Relaxed structures: I-42d MgGeP2(100) on Fd-3m Mg2GeO4(111)

1 cell of MgGeP2(100) on 2 of Mg2GeO4(111), with [010] along [1-10]; the film is strained by +1.2% and −4.9% in the plane and +2.1% along its normal. The learned potential PET-MAD placed the film on the substrate, for up to three pairs of terminations. DFT then relaxed up to 6 Å on each side of the interface, with the rest of the substrate held and the rest of the film rigid, and the same atoms of each slab alone.

The interface (30 Ge, 46 Mg, 64 O and 28 P atoms), relaxed in r2SCAN+rVV10:
168
Lattice="-2.9065 5.0342 0 -8.7195 -5.0342 0 0 0 53.76" pbc="T T F"
O -7.088 -2.02 7.016
O -6.611 2.138 7.043
O -1.329 2.263 7.106
O -4.375 4.054 7.266
O -4.339 -0.145 7.397
Mg -5.546 -3.05 7.675
Ge -3.127 -1.464 7.743
Ge -8.52 -2.513 7.802
Mg -2.966 1.707 8.034
O -7.825 -4.208 8.435
Ge -0.516 -0.25 8.607
Ge -5.669 -0.01 8.734
O -7.282 0.723 9.189
O -5.74 -1.727 9.334
O -1.677 0.806 9.406
O -2.949 3.292 9.395
O -8.69 -1.785 9.465
O -2.953 -1.613 9.522
O -4.449 0.969 9.55
Mg -8.617 -0.08 10.496
Mg -7.248 2.45 10.531
Mg -1.476 2.488 10.544
Mg -7.2 -2.467 10.601
Mg -3.016 0.046 10.646
Mg -4.381 2.573 10.63
O -8.687 -3.374 11.731
O -10.169 -0.807 11.7
O -8.721 1.625 11.72
O -4.393 -0.876 11.799
O -7.254 -0.847 11.77
O -1.47 -0.805 11.795
O -5.852 1.676 11.799
O -2.915 1.712 11.794
Ge -5.813 0 12.356
Ge 0 0 12.356
Mg -8.72 -1.678 12.95
Mg -2.907 -1.678 12.95
Ge -5.813 -3.356 13.543
Ge -2.907 1.678 13.543
O -10.17 -2.515 14.137
O -7.269 -2.515 14.137
O -4.357 -2.516 14.137
O -8.72 -0.003 14.137
O -5.813 0 14.139
O -2.907 -0.003 14.137
O 0 0 14.139
O -4.362 2.519 14.137
Mg -8.72 -3.356 15.323
Mg -10.173 -0.839 15.323
Mg -7.266 -0.839 15.323
Mg -4.36 -0.839 15.323
Mg -1.453 -0.839 15.323
Mg -5.813 1.678 15.323
O -7.269 -4.197 16.508
O -8.72 -1.678 16.506
O -5.813 -1.675 16.508
O -2.907 -1.678 16.506
O -7.264 0.837 16.508
O -4.362 0.837 16.508
O -1.451 0.838 16.508
O -2.906 3.359 16.508
Ge -5.813 -3.356 17.102
Ge -2.907 1.678 17.102
Mg -5.813 0 17.696
Mg 0 0 17.696
Ge -8.72 -1.678 18.289
Ge -2.907 -1.678 18.289
O -8.72 -3.359 18.884
O -5.813 -3.356 18.886
O -10.175 -0.837 18.884
O -7.264 -0.837 18.884
O -4.362 -0.838 18.884
O -1.451 -0.837 18.884
O -5.813 1.675 18.884
O -2.907 1.678 18.886
Mg -7.266 -4.195 20.069
Mg -5.813 -1.678 20.069
Mg -7.266 0.839 20.069
Mg -4.36 0.839 20.069
Mg -1.453 0.839 20.069
Mg -2.907 3.356 20.069
O -2.903 0.006 21.233
O -7.276 2.507 21.237
O -4.342 2.492 21.235
O -7.264 -2.502 21.278
O -8.713 0.009 21.266
O -5.82 0.013 21.282
O -0.005 0 21.292
O -1.451 2.506 21.253
Ge -5.801 3.348 21.767
Ge -8.736 -1.672 21.861
Mg -2.863 1.639 22.466
Mg -8.687 1.673 22.466
Ge -11.615 -0.008 23.082
Ge -5.822 0.006 23.059
O -5.801 3.331 23.509
O -7.266 -4.141 23.616
O -8.794 -1.633 23.637
O -2.897 3.319 23.598
O -5.781 -1.648 23.675
O -4.362 0.776 23.701
O -1.434 0.812 23.74
O -7.251 0.815 23.767
Mg -7.317 -2.445 24.7
Mg -4.325 2.508 24.723
Mg -2.869 -0.162 24.846
Mg -7.178 2.515 24.854
Mg -8.877 0.121 24.987
Mg -1.552 2.534 25.042
O -5.805 -3.034 25.978
O -5.69 3.078 25.994
O -3.077 1.379 26.086
P -11.437 -0.307 26.278
P -8.344 -1.559 26.77
Mg -4.655 2.067 27.375
Mg -1.87 0.529 27.546
Ge -6.333 -2.293 27.617
Ge -10.072 -0.682 28.016
P -5.51 -0.291 28.67
P -9.345 1.127 29.222
P -1.691 2.436 29.233
P -5.04 3.645 29.317
Ge -4.033 -0.818 30.453
Mg -7.29 0.466 30.515
Mg -8.416 -3.262 30.621
Ge -3.351 2.961 30.702
P -3.74 1.017 31.858
P -4.463 -2.476 32.037
P -2.832 4.758 32.037
P -8.007 -1.378 32.216
Ge -6.191 -2.005 33.503
Ge -9.823 -0.749 33.502
Mg -1.833 0.513 33.504
Mg -5.462 1.769 33.502
P -9.459 1.14 34.783
P -5.738 -0.276 34.971
P -1.557 2.559 34.971
P -5.101 3.657 35.15
Mg -8.369 -3.265 36.436
Ge -4.01 -0.749 36.436
Mg -7.646 0.513 36.438
Ge -3.285 3.029 36.437
P -3.646 1.14 37.717
P -4.463 -2.476 37.905
P -2.832 4.758 37.905
P -8.007 -1.378 38.084
Ge -6.191 -2.005 39.371
Ge -9.823 -0.749 39.37
Mg -1.833 0.513 39.372
Mg -5.462 1.769 39.37
P -9.459 1.14 40.651
P -5.738 -0.276 40.839
P -1.557 2.559 40.84
P -5.101 3.657 41.019
Mg -7.626 0.697 42.188
Ge -3.996 -0.78 42.325
Ge -3.294 3.038 42.306
Mg -8.321 -3.219 42.358
P -3.681 1.132 43.621
P -7.93 -1.12 43.811
P -4.574 -2.419 43.867
P -2.809 4.679 43.85
Mg -5.908 0.95 44.798
Mg -1.62 0.93 45.062
Ge -9.665 -0.625 45.271
Ge -6.231 -1.602 45.37
P -7.225 -3.378 46.602
P -9.284 -2.606 46.761

The strained slab of I-42d MgGeP2(100) alone (14 Ge, 14 Mg and 28 P atoms), relaxed in r2SCAN+rVV10:
56
Lattice="-2.9065 5.0342 0 -8.7195 -5.0342 0 0 0 34.56" pbc="T T F"
P -8.258 -4.369 6.974
P -7.915 -2.189 7.127
Ge -5.85 -2.249 8.353
Ge -9.659 -0.669 8.468
Mg -1.359 0.488 8.664
Mg -6.367 1.795 8.868
P -5.733 -0.4 9.846
P -9.202 1.095 9.914
P -1.596 2.608 9.902
P -5.107 3.618 10.091
Mg -8.292 -3.255 11.359
Ge -4.02 -0.729 11.375
Ge -3.282 2.992 11.418
Mg -7.465 0.434 11.519
P -3.671 1.12 12.698
P -4.471 -2.477 12.882
P -2.839 4.756 12.882
P -8.015 -1.379 13.061
Ge -6.198 -2.007 14.348
Ge -9.83 -0.751 14.347
Mg -1.84 0.511 14.349
Mg -5.47 1.767 14.347
P -9.466 1.139 15.628
P -5.746 -0.278 15.816
P -1.564 2.557 15.816
P -5.108 3.655 15.995
Mg -8.376 -3.267 17.281
Ge -4.017 -0.751 17.282
Mg -7.653 0.511 17.284
Ge -3.292 3.028 17.282
P -3.653 1.139 18.562
P -4.471 -2.477 18.751
P -2.839 4.756 18.75
P -8.015 -1.379 18.93
Ge -6.198 -2.007 20.216
Ge -9.83 -0.751 20.216
Mg -1.84 0.511 20.218
Mg -5.47 1.767 20.215
P -9.466 1.139 21.497
P -5.746 -0.278 21.685
P -1.564 2.557 21.685
P -5.108 3.655 21.864
Mg -7.633 0.695 23.033
Mg -8.328 -3.221 23.203
Ge -4.003 -0.782 23.171
Ge -3.301 3.036 23.151
P -3.688 1.131 24.466
P -4.582 -2.421 24.713
P -7.937 -1.122 24.656
P -2.816 4.677 24.695
Mg -5.915 0.948 25.643
Mg -1.627 0.928 25.908
Ge -9.672 -0.626 26.116
Ge -6.238 -1.604 26.215
P -7.232 -3.38 27.447
P -9.291 -2.608 27.606

The interface (30 Ge, 46 Mg, 64 O and 28 P atoms), relaxed in r2SCAN+rVV10:
168
Lattice="-2.9065 5.0342 0 -8.7195 -5.0342 0 0 0 53.76" pbc="T T F"
O -11.607 0.004 6.97
O -3.005 1.613 7.123
O -8.631 1.728 7.163
Mg -7.3 -4.212 7.944
Mg -1.429 0.82 7.907
Mg -2.899 3.376 7.898
Mg -5.795 -1.788 8.258
Mg -7.354 0.906 8.258
Mg -4.239 0.907 8.285
O -5.809 0.002 9.14
O -10.143 -2.501 9.181
O -7.312 -2.503 9.268
O -8.73 -0.049 9.271
O -2.871 -0.033 9.322
O -4.369 2.562 9.32
O -8.698 -5.019 9.43
O -7.205 2.551 9.364
Ge -8.763 -1.705 9.897
Ge -5.761 3.384 9.979
Mg -2.811 1.734 10.444
Mg -8.814 1.623 10.486
Ge -5.814 0 11.052
Ge -0.003 -0.001 11.14
O -5.819 -1.675 11.632
O -7.266 0.832 11.632
O -4.368 0.833 11.622
O -8.724 -1.681 11.683
O -1.466 0.851 11.728
O -2.902 3.34 11.728
O -5.811 3.356 11.748
O -7.253 -4.188 11.75
Mg -7.266 -2.517 12.885
Mg -4.36 -2.517 12.885
Mg -8.72 0 12.885
Mg -2.907 0 12.885
Mg -4.36 2.517 12.885
Mg -1.453 2.517 12.885
O -8.72 -3.353 14.071
O -5.813 -3.356 14.068
O -10.17 -0.841 14.071
O -7.269 -0.841 14.071
O -4.357 -0.841 14.071
O -1.456 -0.841 14.071
O -5.813 1.681 14.071
O -2.907 1.678 14.068
Ge -5.813 0 14.665
Ge 0 0 14.665
Mg -8.72 -1.678 15.258
Mg -2.907 -1.678 15.258
Ge -5.813 -3.356 15.851
Ge -2.907 1.678 15.851
O -10.17 -2.515 16.446
O -7.269 -2.515 16.446
O -4.357 -2.516 16.446
O -8.72 -0.003 16.446
O -5.813 0 16.448
O -2.907 -0.003 16.446
O 0 0 16.448
O -4.362 2.519 16.446
Mg -8.72 -3.356 17.631
Mg -10.173 -0.839 17.631
Mg -7.266 -0.839 17.631
Mg -4.36 -0.839 17.631
Mg -1.453 -0.839 17.631
Mg -5.813 1.678 17.631
O -7.269 -4.197 18.817
O -8.72 -1.678 18.815
O -5.813 -1.675 18.817
O -2.907 -1.678 18.815
O -7.264 0.837 18.817
O -4.362 0.837 18.817
O -1.451 0.838 18.817
O -2.906 3.359 18.817
Ge -5.813 -3.356 19.411
Ge -2.907 1.678 19.411
Mg -5.813 0 20.005
Mg 0 0 20.005
Ge -8.736 -1.677 20.6
Ge -5.796 3.349 20.596
O -8.739 -3.35 21.203
O -7.271 -0.853 21.179
O -10.182 -0.83 21.209
O -4.345 -0.85 21.183
O -1.45 -0.834 21.221
O -8.727 1.663 21.171
O -5.795 1.673 21.197
O -2.899 1.685 21.194
Mg -5.809 -1.717 22.34
Mg -7.282 -4.159 22.381
Mg -7.289 0.801 22.357
Mg -4.319 0.816 22.381
Mg -1.47 0.866 22.43
Mg -2.891 3.373 22.418
O -5.774 -0.043 23.52
O -8.761 0.059 23.548
O -7.295 2.434 23.492
O -7.239 -2.495 23.564
O -2.898 -0.058 23.619
O -4.317 2.489 23.576
O -1.484 2.537 23.63
O -8.744 -4.94 23.674
Ge -5.829 3.255 24.083
Ge -8.709 -1.63 24.258
Mg -5.961 -3.412 24.817
Mg -2.951 1.851 24.942
Ge -5.708 -0.168 25.278
Ge -0.209 0.224 25.433
O -5.156 -1.86 25.887
O -4.407 0.775 25.955
O -1.638 0.938 26.143
O -2.954 3.624 26.052
O -7.58 -3.792 26.185
P -3.543 -2.037 26.345
P -7.758 -0.453 26.327
Mg -3.015 0.186 27.351
Ge -7.468 -2.491 27.548
Ge -6.712 1.196 27.883
Mg -2.63 3.432 27.913
P -5.66 -2.879 28.961
P -9.176 -1.95 29.046
P -4.717 1.149 29.106
P -1.35 -0.39 29.362
Mg -5.177 -0.936 30.549
Mg -8.912 0.178 30.554
Ge -0.878 1.458 30.626
Ge -4.466 2.782 30.688
P -2.647 2.129 31.937
P -7.873 -4.023 32.072
P -3.327 -1.82 32.072
P -7.052 -0.405 32.251
Ge -7.417 -2.292 33.538
Mg -3.057 0.227 33.539
Ge -6.689 1.482 33.537
Mg -2.33 3.998 33.537
P -5.601 -2.923 34.818
P -9.14 -1.819 35.006
P -4.967 1.011 35.006
P -1.239 -0.405 35.185
Mg -5.237 -1.036 36.471
Mg -8.87 0.227 36.473
Ge -0.876 1.482 36.471
Ge -4.511 2.743 36.472
P -2.694 2.111 37.752
P -7.873 -4.023 37.941
P -3.327 -1.82 37.94
P -7.052 -0.405 38.12
Ge -7.417 -2.292 39.406
Mg -3.057 0.227 39.408
Ge -6.689 1.482 39.406
Mg -2.33 3.998 39.405
P -5.601 -2.923 40.687
P -9.14 -1.819 40.874
P -4.967 1.011 40.875
P -1.239 -0.405 41.054
Mg -9.039 0.302 42.223
Ge -4.513 2.755 42.341
Mg -5.301 -1.055 42.393
Ge -0.856 1.454 42.36
P -2.67 2.137 43.656
P -7.314 -0.343 43.846
P -7.867 -3.899 43.902
P -3.27 -1.879 43.885
Mg -10.118 -1.06 44.833
Mg -3.525 0.252 45.097
Ge -6.876 1.407 45.306
Ge -7.746 -2.056 45.405
P -5.711 -2.083 46.637
P -5.35 0.086 46.796

The interface (30 Ge, 46 Mg, 64 O and 28 P atoms), relaxed in r2SCAN+rVV10:
168
Lattice="-2.9065 5.0342 0 -8.7195 -5.0342 0 0 0 53.76" pbc="T T F"
O -11.607 0.004 6.89
O -3.005 1.613 7.043
O -8.631 1.728 7.082
Mg -1.429 0.82 7.827
Mg -2.899 3.376 7.817
Mg -7.3 -4.212 7.864
Mg -5.795 -1.788 8.178
Mg -7.354 0.906 8.178
Mg -4.239 0.907 8.205
O -10.143 -2.501 9.101
O -5.809 0.002 9.059
O -7.312 -2.503 9.188
O -8.73 -0.049 9.191
O -2.871 -0.033 9.241
O -4.369 2.562 9.239
O -8.698 -5.019 9.349
O -7.205 2.551 9.284
Ge -8.763 -1.705 9.817
Ge -5.761 3.384 9.899
Mg -8.814 1.623 10.406
Mg -2.811 1.734 10.364
Ge -5.814 0 10.972
Ge -0.003 -0.001 11.06
O -4.368 0.833 11.541
O -8.724 -1.681 11.603
O -5.819 -1.675 11.551
O -7.266 0.832 11.551
O -1.466 0.851 11.647
O -2.902 3.34 11.648
O -7.253 -4.188 11.67
O -5.811 3.356 11.667
Mg -7.266 -2.517 12.805
Mg -4.36 -2.517 12.805
Mg -8.72 0 12.805
Mg -2.907 0 12.805
Mg -4.36 2.517 12.805
Mg -1.453 2.517 12.805
O -8.72 -3.353 13.99
O -5.813 -3.356 13.988
O -10.17 -0.841 13.99
O -7.269 -0.841 13.99
O -4.357 -0.841 13.99
O -1.456 -0.841 13.99
O -5.813 1.681 13.99
O -2.907 1.678 13.988
Ge -5.813 0 14.585
Ge 0 0 14.585
Mg -8.72 -1.678 15.178
Mg -2.907 -1.678 15.178
Ge -5.813 -3.356 15.771
Ge -2.907 1.678 15.771
O -10.17 -2.515 16.366
O -7.269 -2.515 16.366
O -4.357 -2.516 16.366
O -8.72 -0.003 16.366
O -5.813 0 16.368
O -2.907 -0.003 16.366
O 0 0 16.368
O -4.362 2.519 16.366
Mg -8.72 -3.356 17.551
Mg -10.173 -0.839 17.551
Mg -7.266 -0.839 17.551
Mg -4.36 -0.839 17.551
Mg -1.453 -0.839 17.551
Mg -5.813 1.678 17.551
O -7.269 -4.197 18.736
O -8.72 -1.678 18.734
O -5.813 -1.675 18.736
O -2.907 -1.678 18.734
O -7.264 0.837 18.736
O -4.362 0.837 18.736
O -1.451 0.838 18.736
O -2.906 3.359 18.736
Ge -5.813 -3.356 19.331
Ge -2.907 1.678 19.331
Mg -5.813 0 19.924
Mg 0 0 19.924
Ge -8.726 -1.678 20.517
Ge -2.904 -1.671 20.513
O -8.729 -3.349 21.133
O -5.84 -3.35 21.092
O -10.179 -0.852 21.125
O -7.278 -0.836 21.111
O -4.356 -0.83 21.113
O -1.456 -0.837 21.12
O -5.809 1.685 21.097
O -2.889 1.681 21.115
Mg -7.268 -4.195 22.295
Mg -5.845 -1.666 22.306
Mg -4.349 0.843 22.307
Mg -7.287 0.862 22.267
Mg -1.451 0.86 22.33
Mg -2.899 3.331 22.328
O -4.446 -2.525 23.389
O -7.252 -2.542 23.52
O -8.719 0.047 23.459
O -5.82 0.04 23.492
O -2.879 0.017 23.511
O -4.349 2.491 23.472
O -2.938 5 23.476
O -10.122 -2.472 23.676
Ge -5.861 3.323 23.969
Ge -8.626 -1.597 24.164
Mg -5.963 -3.424 24.781
Mg -2.88 1.554 24.913
Ge -5.916 0.457 25.249
Ge -3.026 4.803 25.222
O -10.212 0.466 25.823
O -3.236 3.235 25.948
O -4.305 0.561 26.024
O -1.32 0.812 26.02
P -6.325 2.605 26.071
O -5.019 -2.325 26.15
P -7.731 -0.925 26.273
Mg -4.186 2.205 27.456
Ge -9.76 -0.085 27.596
Mg -5.748 -1.535 27.772
Ge -0.74 0.829 27.864
P -10.207 -2.151 28.67
P -2.005 -0.738 29.009
P -6.235 -3.525 29.161
P -5.446 0.539 29.176
Mg -8.285 -2.678 30.487
Ge -3.7 -0.219 30.493
Ge -7.301 1.049 30.5
Mg -3.098 3.551 30.558
P -4.061 -2.1 31.791
P -7.779 -0.695 31.974
P -3.241 1.504 31.974
P -8.417 -4.628 32.153
Mg -5.872 -1.484 33.441
Ge -9.508 -0.223 33.439
Ge -1.514 1.033 33.439
Mg -5.149 2.294 33.438
P -9.872 -2.112 34.72
P -6.148 -3.53 34.908
P -1.966 -0.695 34.908
P -5.51 0.406 35.087
Mg -8.056 -2.741 36.373
Ge -3.695 -0.223 36.373
Ge -7.327 1.033 36.373
Mg -2.966 3.55 36.375
P -4.059 -2.112 37.654
P -7.779 -0.695 37.842
P -3.241 1.504 37.842
P -8.417 -4.628 38.021
Mg -5.872 -1.484 39.309
Ge -9.508 -0.223 39.307
Ge -1.514 1.033 39.308
Mg -5.149 2.294 39.307
P -9.872 -2.112 40.588
P -6.148 -3.53 40.776
P -1.966 -0.695 40.776
P -5.51 0.406 40.955
Mg -8.112 -2.904 42.196
Ge -3.681 -0.216 42.258
Ge -7.331 1.017 42.251
Mg -3.002 3.523 42.26
P -4.162 -2.077 43.574
P -7.791 -0.844 43.566
P -3.187 1.496 43.798
P -8.561 -4.697 44.008
Ge -9.428 -0.084 44.983
Mg -5.364 1.854 45.046
Ge -1.29 1.728 45.163
Mg -6.053 -1.496 45.362
P -8.425 1.192 46.545
P -6.417 0.546 46.861

The strained slab of I-42d MgGeP2(100) alone (14 Ge, 14 Mg and 28 P atoms), relaxed in r2SCAN+rVV10:
56
Lattice="-2.9065 5.0342 0 -8.7195 -5.0342 0 0 0 34.56" pbc="T T F"
P -7.383 2.135 6.91
P -7.889 0.209 7.497
Ge -1.056 1.011 8.253
Mg -6.131 -1.564 8.4
Ge -9.939 0.012 8.6
Mg -5.562 2.397 8.627
P -10.003 -2.103 9.61
P -1.975 -0.573 9.832
P -6.391 -3.406 10.133
P -5.593 0.369 10.067
Ge -3.714 -0.174 11.355
Ge -7.429 1.082 11.386
Mg -3.048 3.559 11.355
Mg -8.349 -2.647 11.452
P -4.108 -2.056 12.655
P -7.868 -0.655 12.866
P -3.33 1.544 12.867
P -8.506 -4.588 13.046
Mg -5.961 -1.444 14.334
Ge -9.597 -0.183 14.332
Ge -1.603 1.073 14.332
Mg -5.238 2.334 14.331
P -9.961 -2.072 15.612
P -6.237 -3.49 15.801
P -2.055 -0.655 15.8
P -5.6 0.446 15.98
Mg -8.145 -2.701 17.265
Ge -3.784 -0.183 17.266
Ge -7.416 1.073 17.266
Mg -3.055 3.59 17.268
P -4.148 -2.072 18.547
P -7.868 -0.655 18.735
P -3.33 1.544 18.735
P -8.506 -4.588 18.914
Mg -5.961 -1.444 20.202
Ge -9.597 -0.183 20.2
Ge -1.603 1.073 20.201
Mg -5.238 2.334 20.2
P -9.961 -2.072 21.481
P -6.237 -3.49 21.669
P -2.055 -0.655 21.669
P -5.6 0.446 21.848
Mg -8.201 -2.864 23.089
Ge -7.42 1.057 23.144
Ge -3.77 -0.176 23.151
Mg -3.091 3.563 23.153
P -4.251 -2.037 24.467
P -7.88 -0.804 24.459
P -3.276 1.536 24.69
P -8.651 -4.657 24.901
Ge -9.517 -0.044 25.875
Mg -5.453 1.894 25.939
Ge -1.379 1.768 26.056
Mg -6.142 -1.456 26.255
P -8.515 1.232 27.437
P -6.507 0.587 27.753
